Relaxed structures from a DFT study of the aqueous cleavage of the Ge-Si bond of GeH3-SiH3 (a cluster model of SiGe) by HF; 3 further explicit waters

They can include metastable forms and fragments. Learned potentials proposed many of the starting structures.

The reactants' complex (1 F, 1 Ge, 13 H, 3 O and 1 Si atoms, singlet), relaxed in B3LYP-D4 in a continuum of water:
19
pbc="F F F"
Ge -2.553 0.338 -0.21
Si -1.203 -1.271 -1.347
F 2.659 0.948 -0.989
O 2.519 -1.258 0.738
O 0.594 0.184 2.091
O 0.896 2.074 0.221
H -2.164 1.772 -0.631
H -4.044 0.128 -0.545
H -2.386 0.223 1.319
H 0.236 -0.935 -1.225
H -1.425 -2.625 -0.775
H -1.56 -1.306 -2.79
H 0.672 1.421 0.945
H 2.172 -2.033 0.271
H 2.649 -0.584 0.039
H 1.225 -0.447 1.667
H -0.275 -0.245 2.041
H 0.086 2.169 -0.307
H 1.901 1.446 -0.515

The products' complex (1 F, 1 Ge, 13 H, 3 O and 1 Si atoms, singlet), relaxed in B3LYP-D4 in a continuum of water:
19
pbc="F F F"
Ge -0.882 2.025 -0.315
Si -0.209 -1.777 -2.024
F -0.735 2.57 -2.088
O 0.141 -1.088 2.136
O 2.372 -0.438 0.661
O -1.158 1.289 1.99
H -1.674 3.219 0.217
H -1.629 0.713 -0.55
H 0.609 1.952 0.014
H 0.71 -0.616 -1.967
H -1.404 -1.426 -2.83
H -0.63 -2.148 -0.651
H 0.487 -2.928 -2.651
H 0.95 -0.924 1.592
H -0.374 -1.729 1.622
H 2.05 0.166 -0.028
H 2.775 -1.172 0.172
H -0.686 0.42 2.092
H -0.716 1.893 2.606
